Relaxed structures: amorphous SiO2/HfO2 with an oxide layer of 75% Mo and 25% Lu

Each slab has the added oxide between SiO2 below and HfO2 above. Learned potentials melted, quenched and relaxed it. DFT then relaxed only its middle, for up to 12 steps.

A slab (Hf24Lu2Mo6O117Si24), relaxed in r2SCAN:
173
Lattice="10.5 0 0 0 10.5 0 0 0 30" pbc="T T F"
O 2.104 0.169 5.136
O 1.002 2.716 5.074
O 2.278 7.878 5.095
O 9.487 4.816 5.191
O 1.642 5.239 5.202
O 3.65 2.209 5.339
O 10.461 9.365 5.398
Si 0.465 4.179 5.616
Si 2.14 1.703 5.688
Si 1.547 9.244 5.677
O 7.857 9.764 5.744
O 6.905 5.936 5.839
O 4.192 6.049 5.781
Si 2.596 6.413 5.8
O 9.032 7.354 5.782
O 5.622 3.816 5.938
O 6.033 1.217 6.11
Si 8.516 5.862 6.052
Si 9.152 8.893 6.21
Si 4.952 2.414 6.286
Si 5.515 5.344 6.453
Si 6.982 0.121 6.813
O 0.287 3.91 7.206
O 2.01 1.713 7.324
O 1.738 9.137 7.281
O 2.138 6.531 7.355
O 8.753 5.523 7.616
O 6.092 9.52 7.643
O 8.085 0.843 7.796
O 4.447 2.524 7.837
O 9.304 9.105 7.845
O 5.449 5.414 8.089
O 3.814 0.083 8.204
Si 2.284 7.912 8.178
Si 9.769 4.477 8.306
Si 3.244 1.565 8.367
O 3.886 8.082 8.426
Si 4.805 9.402 8.614
Si 8.95 10.377 8.815
O 8.857 3.365 9.051
O 0.178 5.205 9.411
O 1.316 7.86 9.445
O 10.289 0.389 9.635
Si 5.395 5.215 9.704
O 2.891 1.792 9.904
O 7.91 10.137 10.046
O 5.226 9.527 10.149
O 4.064 4.371 10.169
O 6.787 4.548 10.251
Si 8.102 3.61 10.475
O 5.176 6.64 10.48
O 7.584 2.174 11.003
Si 0.178 5.113 11.016
Si 1.214 7.818 11.047
Si 0.117 0.204 11.254
Si 7.782 0.599 11.366
O 9.287 4.318 11.415
Si 2.876 1.484 11.498
O 1.612 4.476 11.45
O 2.743 7.612 11.498
Si 3.235 4.335 11.587
O 0.227 6.64 11.576
O 0.602 9.199 11.575
Si 5.128 9.785 11.734
O 1.305 1.171 11.79
Si 4.229 7.028 11.755
O 3.83 0.254 11.963
O 9.243 0.482 12.084
O 6.498 0.043 12.189
O 3.397 2.845 12.227
O 3.894 5.568 12.468
O 4.962 8.318 12.456
O 7.929 2.725 13.92
O 8.428 5.318 14.808
O 7.442 8.944 14.858
O 9.757 0.043 15.087
Mo 8.214 3.67 15.282
O 10.017 3.508 15.756
O 9.801 7.732 15.807
Mo 8.823 9.201 15.779
O 2.052 2.181 16.145
O 6.476 3.848 16.207
Lu 0.005 1.455 16.533
Lu 10.297 5.746 16.475
O 1.898 4.922 16.756
O 5.944 0.674 16.873
O 8.375 2.06 16.952
O 2.468 7.884 17.064
Mo 2.16 3.339 17.459
O 8.278 5.208 17.538
O 8.329 9.937 17.458
O 0.988 10.224 17.584
Mo 7.215 0.981 17.895
Mo 6.678 4.611 17.873
O 5.546 5.912 17.933
Mo 2.286 9.121 18.189
O 0.599 2.785 18.257
O 3.692 3.075 18.289
O 0.039 6.472 18.305
O 3.819 9.989 18.343
O 6.479 2.764 18.631
O 6.693 0.42 19.612
O 1.356 8.597 19.784
O 9.154 1.137 19.858
O 6.46 4.805 19.946
O 3.795 8.012 19.91
O 9.149 4.466 20.015
O 1.172 4.566 20.09
O 3.91 4.805 20.098
O 6.361 8.111 20.077
O 1.226 1.08 20.201
Hf 4.918 3.054 20.189
Hf 10.244 6.2 20.173
O 9.317 8.175 20.161
O 4.244 1.176 20.277
Hf 4.973 9.743 20.256
Hf 10.41 2.835 20.372
Hf 5.068 6.451 20.391
Hf 10.293 9.956 20.422
Hf 7.68 1.089 21.493
Hf 7.758 4.547 21.542
Hf 7.763 8.113 21.533
Hf 2.604 1.173 21.615
Hf 2.471 4.726 21.584
Hf 2.425 8.121 21.568
O 8.756 6.307 21.71
O 6.289 2.813 21.767
O 8.846 2.77 21.81
O 3.559 2.992 21.773
O 3.561 9.809 21.751
O 8.815 9.957 21.837
O 1.039 6.496 21.861
O 3.61 6.474 21.898
O 1.062 2.89 22.046
O 6.274 6.347 22.016
O 0.998 9.771 22.044
O 6.253 9.952 21.958
O 7.414 1.13 23.65
O 2.167 1.135 23.662
O 2.17 4.632 23.669
O 7.417 4.637 23.652
O 2.167 8.127 23.662
O 7.415 8.129 23.657
O 10.142 8.131 23.85
O 4.887 1.123 23.85
O 10.142 1.133 23.852
O 4.892 4.626 23.859
O 10.143 4.63 23.856
O 4.891 8.124 23.856
Hf 6.003 2.875 24.134
Hf 0.761 6.38 24.147
Hf 6.009 6.376 24.144
Hf 0.758 9.88 24.141
Hf 6.004 9.876 24.139
Hf 0.76 2.881 24.15
Hf 3.423 1.122 25.247
Hf 8.67 1.13 25.235
Hf 8.67 4.63 25.239
Hf 3.423 8.122 25.247
Hf 8.673 8.13 25.238
Hf 3.426 4.623 25.252
O 2.131 2.875 25.625
O 7.378 2.882 25.601
O 2.131 6.382 25.624
O 7.38 6.381 25.618
O 2.131 9.879 25.613
O 7.379 9.886 25.608
O 4.574 2.87 25.669
O 9.818 2.879 25.671
O 4.574 6.372 25.674
O 9.82 6.382 25.665
O 4.574 9.872 25.672
O 9.82 9.88 25.664

A slab (Hf24Lu2Mo6O117Si24), relaxed in r2SCAN:
173
Lattice="10.5 0 0 0 10.5 0 0 0 31" pbc="T T F"
O 3.56 4.599 5.484
O 1.228 3.155 5.687
O 6.222 5.467 5.739
O 5.62 2.829 5.811
O 1.014 5.761 5.837
O 0.452 0.403 6.082
Si 5.069 4.354 6.131
Si 2.032 4.522 6.136
O 6.392 0.08 6.195
O 8.871 6.285 6.152
O 6.923 8.059 6.26
O 0.21 8.219 6.342
Si 7.275 6.494 6.494
Si 0.953 1.858 6.648
Si 10.4 6.647 6.639
Si 6.131 1.59 6.763
Si 10.399 9.663 7.015
Si 7.186 9.444 7.074
O 8.786 9.761 7.185
O 2.431 1.623 7.258
O 7.603 1.926 7.322
O 10.278 2.245 7.702
O 4.848 4.446 7.738
O 2.263 4.556 7.748
O 5.017 1.381 7.916
O 8.531 4.134 8.078
O 7.056 6.276 8.085
Si 8.781 2.547 8.21
O 0.083 6.417 8.249
Si 3.51 1.493 8.45
O 0.661 9.747 8.46
O 6.623 9.384 8.61
Si 3.548 4.322 8.707
Si 7.683 5.137 9.016
O 3.064 0.186 9.259
O 3.448 2.837 9.354
O 8.488 2.061 9.704
Si 1.694 9.897 9.727
Si 10.325 6.067 9.807
O 3.711 5.4 9.854
O 8.73 5.906 9.971
Si 6.02 9.658 10.031
O 6.718 4.422 10.095
O 0.581 4.67 10.147
O 2.409 8.512 10.207
O 4.995 8.689 10.664
O 0.91 0.212 10.849
O 6.651 0.379 10.756
O 0.248 7.159 10.915
Si 7.85 1.494 11.059
Si 3.495 8.294 11.4
Si 3.727 5.218 11.476
O 0.402 2.651 11.73
Si 0.913 4.17 11.68
Si 6.602 4.215 11.729
O 9.016 0.752 11.819
O 7.063 2.614 11.948
O 2.508 4.291 11.918
O 3.678 6.776 11.917
Si 0.134 1.059 12.013
O 5.035 4.449 11.999
Si 0.025 6.869 12.542
O 3.227 9.254 12.619
O 0.254 5.239 12.696
O 7.431 5.029 12.804
O 9.005 7.139 12.924
O 1.132 7.765 13.316
O 0.514 0.621 13.466
O 9.225 2.658 14.135
O 2.303 2.048 14.256
Mo 7.964 6.175 14.344
O 5.078 2.214 14.391
Mo 2.377 8.757 14.406
Lu 7.228 1.961 14.52
O 7.437 10.455 14.54
O 7.331 7.832 14.702
O 3.685 10.177 14.916
Mo 0.222 2.074 14.979
Mo 3.691 1.492 15.157
O 9.336 5.837 15.213
O 3.061 7.457 15.261
O 6.744 5.36 15.509
Si 7.771 9.233 15.52
O 1.295 9.472 15.498
O 0.8 3.501 15.69
O 9.318 9.097 15.922
O 10.287 1.049 16.307
O 7.34 2.537 16.479
O 3.267 2.087 16.767
O 6.919 9.144 16.855
Si 6.215 5.23 17.113
O 5.219 3.931 17.225
O 5.315 6.531 17.447
Mo 0.061 9.396 17.38
O 0.818 7.838 17.462
O 5.443 0.875 17.631
Lu 2.975 7.065 17.622
Mo 6.404 2.258 18.023
O 2.202 4.972 17.983
O 7.463 4.909 18.094
O 4.083 8.746 18.078
O 1.291 10.407 18.157
Hf 5.922 8.454 18.355
Hf 3.505 3.553 18.46
O 9.325 9.455 18.644
O 7.67 1.667 19.109
O 5.421 2.995 19.494
O 2.772 2.083 19.631
O 6.932 7.024 19.63
O 10.096 4.164 19.688
O 2.504 7.053 19.67
O 10.053 6.659 19.818
Hf 8.403 5.449 19.864
Hf 1.325 5.341 20.034
O 6.58 9.578 19.977
O 10.192 1.194 20.105
Hf 1.772 0.361 20.212
O 3.254 4.53 20.173
Hf 8.445 0.15 20.283
O 3.364 9.815 20.695
O 0.924 9.168 21.029
O 8.06 3.916 21.13
Hf 10.008 2.836 21.286
Hf 2.966 8.046 21.334
Hf 6.75 7.999 21.375
Hf 6.242 2.877 21.5
Hf 10.11 7.811 21.467
Hf 3.168 2.997 21.553
O 1.237 3.941 21.568
O 8.551 9.135 21.571
O 4.847 7.365 21.683
O 8.212 1.432 21.835
O 8.275 6.578 21.814
O 1.495 1.435 21.908
O 4.77 1.541 21.892
O 1.303 6.63 21.89
O 4.899 4.113 21.981
O 3.059 2.597 23.546
O 6.562 2.601 23.543
O 10.053 2.604 23.547
O 3.075 7.846 23.539
O 6.569 7.85 23.539
O 10.061 7.851 23.545
O 3.064 0.071 23.735
O 6.568 0.074 23.734
O 10.066 0.073 23.737
O 3.068 5.319 23.738
O 6.568 5.322 23.741
O 10.067 5.325 23.749
Hf 1.315 1.187 24.028
Hf 4.816 1.188 24.023
Hf 8.316 1.193 24.026
Hf 1.32 6.435 24.028
Hf 4.819 6.437 24.025
Hf 8.316 6.441 24.031
Hf 3.065 3.851 25.131
Hf 6.564 3.851 25.131
Hf 10.063 3.852 25.135
Hf 3.07 9.099 25.124
Hf 6.569 9.102 25.123
Hf 10.067 9.104 25.129
O 1.309 2.555 25.501
O 4.814 2.557 25.498
O 8.309 2.559 25.504
O 1.325 7.805 25.495
O 4.823 7.808 25.497
O 8.313 7.81 25.503
O 4.817 10.25 25.549
O 1.319 4.997 25.561
O 4.813 5.001 25.556
O 8.314 5.002 25.561
O 1.317 10.246 25.554
O 8.319 10.253 25.551

A slab (Hf24Lu2Mo6O117Si24), relaxed in r2SCAN:
173
Lattice="10.5 0 0 0 10.5 0 0 0 30" pbc="T T F"
O 8.038 7.598 5.075
O 9.515 9.741 5.098
O 1.297 8.131 5.161
O 1.598 0.231 5.325
O 1.614 5.299 5.278
O 8.597 4.931 5.461
O 2.584 2.646 5.575
O 6.602 9.758 5.554
Si 8.099 9.102 5.705
Si 0.568 9.525 5.658
O 4.185 0.449 6.036
Si 8.619 6.443 6.039
Si 1.216 6.733 6.002
O 0.085 3.268 6.073
Si 1.607 3.85 6.083
Si 2.69 1.112 6.158
O 10.165 6.702 6.441
Si 9.147 3.828 6.537
O 7.977 2.748 6.702
Si 5.559 10.349 6.694
O 2.138 6.81 7.337
O 8.351 9.051 7.317
O 0.426 9.484 7.285
O 6.371 1.012 7.441
O 7.773 6.522 7.412
O 2.039 4.202 7.601
O 2.243 1.185 7.727
O 9.152 0.88 7.902
Si 7.746 1.691 7.898
O 5.19 9.317 7.926
O 9.245 4.48 8.045
Si 9.56 9.828 8.072
Si 2.451 5.575 8.349
Si 8.066 5.465 8.592
O 4.051 5.562 8.595
O 6.657 4.666 8.672
Si 2.355 1.096 9.337
O 7.497 2.16 9.412
Si 5.295 5.022 9.53
Si 4.955 9.749 9.494
O 3.746 0.329 9.639
O 9.604 9.274 9.571
O 1.597 5.688 9.688
O 0.962 0.469 9.94
O 8.557 6.034 10.047
O 2.434 2.508 10.131
O 6.357 10.346 10.125
O 4.424 8.456 10.257
O 5.068 3.666 10.391
Si 7.287 1.097 10.625
Si 10.152 10.354 10.649
O 5.43 6.157 10.681
O 8.826 0.714 11.053
Si 1.671 5.749 11.292
Si 4.47 7.287 11.366
Si 9.044 6.13 11.598
Si 2.496 2.79 11.733
O 2.862 6.804 11.669
O 6.513 1.877 11.798
O 0.167 6.151 11.755
Si 5.406 3.063 11.867
O 2.032 4.319 11.944
O 0.09 9.518 11.967
O 8.596 7.562 12.291
O 3.97 2.518 12.353
O 8.312 5.008 12.495
O 1.563 1.755 12.554
O 4.931 7.729 12.799
O 5.943 4.114 12.96
O 2.741 9.874 13.224
Mo 9.455 8.866 13.278
Si 1.977 0.673 13.7
Si 7.266 4.681 13.7
O 8.256 9.961 13.661
Lu 3.284 8.03 14.063
O 0.499 0.226 14.343
O 7.903 3.449 14.634
O 6.821 5.856 14.698
O 2.021 6.398 14.686
O 10.363 8.34 14.688
O 9.864 5.391 14.77
O 2.832 1.37 14.933
O 1.445 3.622 15.331
Mo 0.889 5.275 15.518
O 4.805 7.666 15.495
O 7.877 7.994 15.883
O 8.305 0.808 15.954
O 4.04 3.835 16.038
Mo 0.7 9.844 16.04
Mo 6.334 7.088 16.091
O 2.292 9.194 16.068
Mo 8.104 2.533 16.22
Mo 3.156 2.453 16.425
O 0.599 0.853 16.921
O 6.633 2.636 17.08
O 10.188 8.934 17.22
O 0.636 5.617 17.299
Lu 8.015 9.633 17.282
O 9.394 2.971 17.367
O 6.092 5.952 17.406
O 6.092 8.762 17.432
O 4.32 1.536 17.5
O 1.972 2.728 17.72
Hf 0.283 2.043 18.79
O 9.206 0.087 18.917
O 6.538 0.369 19.101
Hf 5.466 2.285 19.09
O 4.202 3.98 19.113
O 4.321 7.279 19.19
O 9.515 7.44 19.196
O 1.555 7.53 19.216
O 1.339 0.357 19.29
O 6.77 3.893 19.267
Hf 0.368 5.856 19.295
O 6.83 7.301 19.433
Hf 5.583 8.898 19.376
O 0.97 3.89 19.512
Hf 0.146 9.118 19.549
Hf 5.463 5.596 19.55
O 9.254 2.238 20.268
O 4.012 1.888 20.428
O 9.251 5.405 20.541
O 3.938 9.364 20.498
Hf 8.008 0.389 20.63
Hf 2.735 3.87 20.638
Hf 2.922 7.407 20.69
Hf 2.679 0.431 20.798
Hf 8.054 3.792 20.782
Hf 8.225 7.292 20.775
O 3.988 5.592 20.999
O 9.259 9.174 21.024
O 1.521 5.739 21.096
O 6.733 9.187 21.137
O 6.775 2.079 21.162
O 1.582 2.154 21.245
O 6.764 5.581 21.239
O 1.478 9.117 21.219
O 2.668 0.382 22.841
O 7.918 0.381 22.846
O 2.665 3.882 22.844
O 7.918 3.881 22.847
O 2.668 7.382 22.84
O 7.92 7.38 22.846
O 0.139 0.381 23.034
O 5.39 0.382 23.038
O 0.138 3.882 23.038
O 5.388 3.88 23.038
O 0.139 7.382 23.037
O 5.392 7.38 23.037
Hf 1.254 2.133 23.325
Hf 6.505 2.132 23.33
Hf 1.253 5.633 23.324
Hf 6.505 5.63 23.328
Hf 1.255 9.132 23.323
Hf 6.506 9.131 23.328
Hf 3.918 0.38 24.427
Hf 9.171 0.38 24.429
Hf 3.917 3.879 24.428
Hf 9.168 3.881 24.432
Hf 3.918 7.38 24.425
Hf 9.169 7.381 24.43
O 2.623 2.133 24.8
O 7.874 2.133 24.805
O 2.622 5.636 24.799
O 7.872 5.633 24.804
O 2.623 9.135 24.797
O 7.874 9.134 24.803
O 5.065 2.131 24.855
O 10.316 2.13 24.852
O 5.063 5.629 24.85
O 10.315 5.632 24.853
O 5.065 9.13 24.85
O 10.316 9.132 24.85

A slab (Hf24Lu2Mo6O117Si24), relaxed in r2SCAN:
173
Lattice="10.5 0 0 0 10.5 0 0 0 30" pbc="T T F"
O 3.55 8.438 5.027
O 6.117 7.909 5.089
O 0.806 8.001 5.222
O 8.722 7.001 5.26
O 2.307 5.9 5.469
Si 2.321 7.546 5.649
O 5.354 0.035 5.686
O 6.654 5.325 5.73
Si 4.986 8.916 5.714
Si 7.18 6.887 5.82
O 6.625 2.439 6.091
Si 10.06 7.42 6.126
Si 6.469 0.862 6.611
O 7.717 10.283 6.555
O 0.992 3.598 6.662
Si 6.401 3.985 6.672
Si 1.484 5.181 6.717
O 0.138 6.085 6.887
O 4.889 4.062 7.242
O 9.618 8.591 7.178
O 7.299 7.582 7.305
O 2.421 7.739 7.264
O 4.834 8.659 7.32
Si 8.091 9.01 7.543
O 7.447 4.266 7.872
O 2.571 5.163 7.943
Si 1.266 2.675 7.997
O 0.709 1.144 8.11
Si 3.432 8.661 8.114
O 2.777 10.134 8.107
O 6.251 1.048 8.236
O 2.889 2.609 8.188
Si 3.678 4.028 8.309
O 7.609 9.459 9.036
Si 1.623 0.177 9.065
O 0.715 3.472 9.292
Si 6.975 5.006 9.308
O 5.68 6.076 9.305
O 3.79 8.016 9.542
Si 6.62 0.166 9.562
O 0.661 9.498 9.585
O 4.085 4.069 9.849
O 8.24 5.869 9.78
O 5.133 10.302 10.148
O 2.51 0.805 10.29
Si 4.636 6.866 10.293
O 6.557 3.855 10.399
O 7.425 0.885 10.751
O 9.602 2.255 10.845
Si 0.248 3.4 10.836
O 9.897 7.571 10.895
Si 3.994 0.642 10.971
Si 5.064 3.583 11.037
Si 9.201 6.128 11.043
Si 0.099 9.013 11.024
O 3.354 6.12 11.089
O 10.246 4.92 11.156
O 4.699 2.044 11.339
Si 8.803 1.067 11.611
O 9.607 10.143 11.581
O 5.33 7.235 11.727
O 1.321 3.07 11.992
O 1.409 8.84 11.969
O 3.668 10.348 12.346
O 4.875 4.415 12.418
O 8.314 6.099 12.414
Mo 3.948 6.369 12.864
Si 2.554 9.368 12.957
O 8.583 1.457 13.141
O 2.459 5.581 13.394
O 3.382 8.044 13.458
Si 8.365 5.261 13.774
Lu 1.343 3.804 13.862
O 7.231 4.092 13.986
O 9.746 4.42 13.989
O 1.798 10.161 14.152
O 5.976 1.912 14.429
O 4.978 5.82 14.397
O 3.589 3.408 14.634
Mo 5.251 3.988 14.641
Lu 8.678 2.558 14.838
O 8.081 6.293 15.023
O 0.399 2.277 15.304
O 6.894 9.447 15.473
Mo 6.145 0.575 15.614
Si 1.254 9.87 15.633
O 10.187 9.627 15.734
O 4.353 10.222 15.768
O 8.042 0.956 16.179
O 2.169 8.596 16.16
O 5.658 4.053 16.294
O 10.356 6.555 16.352
O 8.735 4.289 16.649
O 1.811 0.539 16.685
Mo 8.789 6.035 16.727
Hf 8.563 9.565 16.864
O 1.126 4.052 17
O 5.803 1.279 17.145
Mo 0.941 2.228 17.079
Mo 3.651 9.231 17.127
O 7.803 7.674 17.23
O 4.827 7.972 17.252
O 9.99 1.947 17.933
O 9.844 9.125 18.485
O 4.354 10.295 18.474
O 2.337 9.058 18.634
O 2.018 2.586 18.725
O 7.597 5.733 18.672
O 7.244 9.712 18.697
O 5.098 5.912 18.825
O 10.181 6.098 18.79
Hf 6.345 7.521 18.808
O 2.235 6.153 18.918
O 7.399 2.515 19.011
O 4.83 2.615 18.962
Hf 1.076 4.507 19.04
Hf 6.056 0.933 19.232
Hf 0.814 7.792 19.204
Hf 6.082 4.186 19.293
O 9.937 4.062 20.198
O 4.726 8.006 20.154
Hf 3.684 6.173 20.347
Hf 8.788 9.551 20.289
O 9.871 0.693 20.356
Hf 8.848 2.344 20.392
Hf 3.377 2.477 20.369
Hf 8.812 5.949 20.357
Hf 3.403 9.666 20.364
O 7.416 7.631 20.571
O 4.716 0.769 20.721
O 4.651 4.349 20.713
O 9.954 7.806 20.694
O 7.393 0.705 20.839
O 2.205 0.774 20.825
O 2.139 4.256 20.768
O 2.166 7.844 20.841
O 7.413 4.368 20.856
O 3.301 2.529 22.469
O 8.551 2.526 22.467
O 3.302 6.018 22.467
O 8.551 6.023 22.467
O 3.305 9.518 22.463
O 8.557 9.521 22.466
O 0.772 2.521 22.658
O 6.022 2.523 22.661
O 0.773 6.02 22.658
O 6.023 6.021 22.663
O 0.777 9.521 22.665
O 6.028 9.52 22.655
Hf 1.889 0.773 22.948
Hf 7.14 0.773 22.943
Hf 1.892 4.272 22.95
Hf 7.141 4.272 22.949
Hf 1.892 7.77 22.945
Hf 7.143 7.771 22.949
Hf 4.557 9.519 24.047
Hf 4.554 2.521 24.054
Hf 9.803 2.522 24.052
Hf 4.554 6.019 24.055
Hf 9.805 6.021 24.052
Hf 9.804 9.52 24.054
O 3.257 0.774 24.419
O 8.505 0.775 24.42
O 3.258 4.279 24.428
O 8.509 4.279 24.425
O 3.261 7.772 24.417
O 8.511 7.773 24.424
O 0.448 0.773 24.477
O 5.699 0.768 24.468
O 0.452 4.269 24.475
O 5.702 4.268 24.479
O 0.453 7.769 24.475
O 5.703 7.773 24.476

A slab (Hf24Lu2Mo6O117Si24), relaxed in r2SCAN:
173
Lattice="10.5 0 0 0 10.5 0 0 0 30" pbc="T T F"
O 10.174 3.996 5.05
O 0.719 6.55 5.118
O 10.313 9.225 5.211
O 9.475 1.37 5.442
O 7.575 3.194 5.352
O 2.319 4.42 5.429
O 6.128 1.006 5.528
O 4.923 3.544 5.703
Si 0.816 5 5.683
Si 9.132 2.937 5.759
Si 0.765 8.012 5.822
O 2.261 8.677 5.882
Si 6.217 2.586 6.029
O 4.152 6.164 5.971
Si 10.264 0.127 6.095
O 5.412 8.695 6.105
Si 3.755 4.588 6.202
O 3.888 0.28 6.282
O 1.303 0.606 6.311
Si 5.433 10.312 6.423
Si 2.505 10.096 6.684
Si 4.936 7.294 6.848
O 0.504 5.069 7.281
O 6.242 6.45 7.295
O 9.269 3.171 7.363
O 0.287 7.834 7.366
O 9.679 10.195 7.558
O 6.409 2.52 7.655
O 8.171 8.088 7.716
O 3.454 4.271 7.765
O 6.099 10.469 7.905
Si 9.75 4.507 8.148
Si 9.619 8.668 8.116
O 4.032 7.667 8.152
O 8.523 5.543 8.274
Si 7.463 6.754 8.287
O 2.544 9.824 8.276
Si 6.594 1.3 8.716
Si 3.253 8.673 9.128
O 8.085 1.248 9.349
Si 3.604 4.207 9.367
O 10.206 4.249 9.672
O 9.786 8.451 9.695
O 6.871 7.141 9.769
O 5.646 1.487 9.949
O 5.03 4.801 9.945
O 2.474 5.19 9.976
O 4.345 9.394 10.048
O 2.147 8.005 10.085
O 3.476 2.742 10.151
Si 8.649 1.235 10.87
Si 4.65 2.004 11.065
O 9.944 2.149 11.089
Si 10.247 3.753 11.231
Si 9.478 8.754 11.25
O 8.894 10.231 11.343
Si 6.796 7.368 11.372
Si 5.165 4.789 11.585
Si 2.248 5.176 11.592
Si 4.461 9.513 11.644
Si 1.84 8.062 11.679
O 1.265 3.923 11.838
O 8.332 7.734 11.848
O 7.474 1.743 11.888
O 5.809 8.585 11.924
O 4.384 0.637 11.95
O 5.318 3.198 11.987
O 6.273 5.922 12.01
O 0.407 8.744 12.01
O 9.269 4.509 12.244
O 1.605 6.542 12.163
O 3.731 5.152 12.266
O 3.137 8.822 12.344
Mo 7.543 1.761 13.734
O 9.111 1.199 14.013
O 7.417 3.473 14.235
O 6.308 0.605 14.322
Lu 8.99 4.943 14.278
O 0.645 4.651 14.594
O 1.197 9.614 15.26
O 8.784 6.752 15.526
O 3.895 10.313 15.703
O 2.923 3.291 15.965
Mo 1.198 3.766 16.013
O 3.088 7.521 15.964
O 0.212 2.308 16.157
Mo 2.565 9.253 16.176
O 7.761 1.583 16.281
O 7.968 9.34 16.288
Lu 5.979 10.416 16.333
O 9.002 4.08 16.407
Mo 8.767 7.913 16.875
O 4.841 5.092 17.049
Mo 8.866 2.494 17.216
O 1.058 4.82 17.42
O 5.5 8.464 17.389
O 5.463 1.639 17.499
Hf 4.246 6.87 17.549
O 10.389 8.305 17.464
Hf 4.292 3.295 17.593
O 1.994 1.52 17.983
O 2.364 9.264 17.994
O 9.839 1.246 18.185
O 7.879 7.381 18.348
O 7.954 2.88 18.761
O 2.598 6.662 18.946
O 2.918 3.699 19.038
O 7.599 10.286 19.187
Mo 0.934 1.433 19.311
Hf 1.081 8.289 19.342
O 5.357 3.279 19.385
O 10.474 6.582 19.407
O 5.173 6.868 19.363
Hf 6.335 8.587 19.434
O 5.064 10.266 19.395
Hf 6.312 1.471 19.54
O 0.195 3.203 19.46
Hf 1.272 4.994 19.569
O 0.29 10.169 19.583
O 2.386 1.203 20.529
O 7.954 4.99 20.684
O 2.593 8.562 20.718
Hf 8.967 3.294 20.802
Hf 3.989 3.506 20.827
Hf 8.993 6.654 20.837
Hf 3.829 6.766 20.838
O 7.834 8.359 20.836
Hf 9 10.251 20.776
Hf 3.752 10.23 20.889
O 7.769 1.583 20.997
O 2.572 5.113 21.085
O 10.268 1.471 21.246
O 10.341 8.452 21.22
O 4.982 1.548 21.256
O 10.416 4.93 21.294
O 5.11 8.53 21.29
O 5.06 5.082 21.35
O 3.932 3.267 22.926
O 9.182 3.269 22.931
O 3.923 6.753 22.929
O 9.173 6.753 22.931
O 3.93 10.257 22.928
O 9.182 10.257 22.929
O 1.206 3.259 23.121
O 6.457 3.262 23.123
O 1.2 6.755 23.125
O 6.449 6.761 23.13
O 1.206 10.254 23.117
O 6.452 10.258 23.125
Hf 0.093 1.506 23.411
Hf 5.342 1.511 23.413
Hf 0.083 5.006 23.417
Hf 5.336 5.01 23.416
Hf 0.088 8.504 23.413
Hf 5.336 8.508 23.416
Hf 2.674 3.258 24.509
Hf 7.924 3.261 24.513
Hf 2.668 6.754 24.513
Hf 7.92 6.759 24.517
Hf 2.672 10.254 24.509
Hf 7.922 10.258 24.511
O 1.525 1.504 24.936
O 3.964 1.51 24.877
O 6.776 1.51 24.939
O 9.216 1.511 24.878
O 1.518 5.005 24.943
O 3.96 5.007 24.887
O 6.769 5.01 24.945
O 9.21 5.01 24.892
O 1.521 8.507 24.941
O 3.961 8.506 24.884
O 6.771 8.513 24.946
O 9.213 8.506 24.882
